Relaxed structures: ScZrGa4

Films of ScZrGa4 with (010) faces were cut to different thicknesses. Each has the bulk's composition, and bare surfaces. Indices refer to the conventional cell of the ordered crystal (Imm2). The in-plane lattice was held at the bulk's, and all atoms relaxed.

ScZrGa4 (Imm2), relaxed in PBEsol:
{"group": "Imm2", "cell": {"a": 3.996, "b": 6.548, "c": 7.869}, "sites": [["Ga", "4d", 0, 0.2053, 0.5924], ["Ga", "4d", 0, 0.3005, 0.2802], ["Sc", "2a", 0, 0, 0.0049], ["Zr", "2b", 0, 0.5, 0.8735]]}

The (010) surface of ScZrGa4 (Imm2), 6.6 Å film, relaxed in r2SCAN:
12
Lattice="4.0159 0 0 0 7.9164 0 0 0 18.9625" pbc="T T F"
Ga 0 5.74 6.526
Ga 2.008 7.188 6.634
Sc 2.008 4.129 7.67
Zr 0 0.684 7.907
Ga 0 5.764 9.281
Ga 0 3.223 9.46
Ga 2.008 7.182 9.503
Ga 2.008 1.806 9.682
Zr 2.008 4.642 11.056
Sc 0 0.171 11.292
Ga 0 3.23 12.328
Ga 2.008 1.782 12.436

The (010) surface of ScZrGa4 (Imm2), 6.6 Å film, relaxed in PBEsol:
12
Lattice="3.9965 0 0 0 7.8689 0 0 0 18.9625" pbc="T T F"
Ga 0 5.689 6.536
Ga 1.998 7.16 6.661
Sc 1.998 4.073 7.682
Zr 0 0.708 7.923
Ga 0 5.728 9.252
Ga 0 3.21 9.48
Ga 1.998 7.144 9.483
Ga 1.998 1.794 9.711
Zr 1.998 4.642 11.04
Sc 0 0.138 11.281
Ga 0 3.225 12.301
Ga 1.998 1.755 12.427

The (010) surface of ScZrGa4 (Imm2), 9.8 Å film, relaxed in r2SCAN:
18
Lattice="4.0159 0 0 0 7.9164 0 0 0 22.2386" pbc="T T F"
Ga 0 5.743 6.494
Ga 2.008 7.221 6.557
Sc 2.008 4.121 7.711
Zr 0 0.75 7.891
Ga 0 5.713 9.204
Ga 2.008 7.141 9.293
Ga 0 3.207 9.589
Ga 2.008 1.786 9.736
Sc 0 0.014 11.119
Zr 2.008 4.85 11.119
Ga 2.008 1.786 12.503
Ga 0 3.207 12.65
Ga 2.008 7.141 12.945
Ga 0 5.713 13.034
Zr 0 0.75 14.347
Sc 2.008 4.121 14.527
Ga 0 5.743 15.745
Ga 2.008 7.221 15.682

The (010) surface of ScZrGa4 (Imm2), 9.8 Å film, relaxed in PBEsol:
18
Lattice="3.9965 0 0 0 7.8689 0 0 0 22.2386" pbc="T T F"
Ga 0 5.683 6.528
Ga 1.998 7.199 6.589
Sc 1.998 4.059 7.759
Zr 0 0.78 7.925
Ga 0 5.677 9.207
Ga 1.998 7.104 9.299
Ga 0 3.196 9.651
Ga 1.998 1.765 9.752
Sc 0 0.004 11.119
Zr 1.998 4.84 11.119
Ga 1.998 1.765 12.486
Ga 0 3.196 12.588
Ga 1.998 7.104 12.94
Ga 0 5.677 13.031
Zr 0 0.78 14.313
Sc 1.998 4.059 14.479
Ga 1.998 7.199 15.65
Ga 0 5.683 15.711

The (010) surface of ScZrGa4 (Imm2), 13.1 Å film, relaxed in r2SCAN:
24
Lattice="4.0159 0 0 0 7.9164 0 0 0 25.5146" pbc="T T F"
Ga 0 5.732 6.467
Ga 2.008 7.236 6.514
Sc 2.008 4.086 7.7
Zr 0 0.785 7.852
Ga 0 5.722 9.166
Ga 2.008 7.156 9.237
Ga 0 3.229 9.592
Ga 2.008 1.76 9.712
Zr 2.008 4.927 11.126
Sc 0 7.881 11.131
Ga 2.008 1.74 12.396
Ga 0 3.203 12.435
Ga 0 5.698 13.119
Ga 2.008 7.162 13.079
Zr 0 0.969 14.389
Sc 2.008 3.922 14.384
Ga 0 5.718 15.803
Ga 2.008 7.187 15.923
Ga 2.008 1.763 16.349
Ga 0 3.198 16.278
Zr 2.008 4.743 17.662
Sc 0 0.127 17.815
Ga 2.008 1.773 19.048
Ga 0 3.278 19.001

The (010) surface of ScZrGa4 (Imm2), 13.1 Å film, relaxed in PBEsol:
24
Lattice="3.9965 0 0 0 7.8689 0 0 0 25.5146" pbc="T T F"
Ga 0 5.677 6.516
Ga 1.998 7.214 6.569
Sc 1.998 4.036 7.755
Zr 0 0.802 7.907
Ga 0 5.685 9.194
Ga 1.998 7.116 9.275
Ga 0 3.213 9.647
Ga 1.998 1.747 9.749
Zr 1.998 4.9 11.144
Sc 0 7.836 11.15
Ga 1.998 1.725 12.408
Ga 0 3.186 12.435
Ga 0 5.66 13.106
Ga 1.998 7.12 13.08
Zr 0 0.965 14.371
Sc 1.998 3.902 14.365
Ga 0 5.681 15.765
Ga 1.998 7.147 15.868
Ga 0 3.182 16.239
Ga 1.998 1.75 16.321
Zr 1.998 4.736 17.608
Sc 0 0.102 17.759
Ga 0 3.28 18.946
Ga 1.998 1.743 18.998
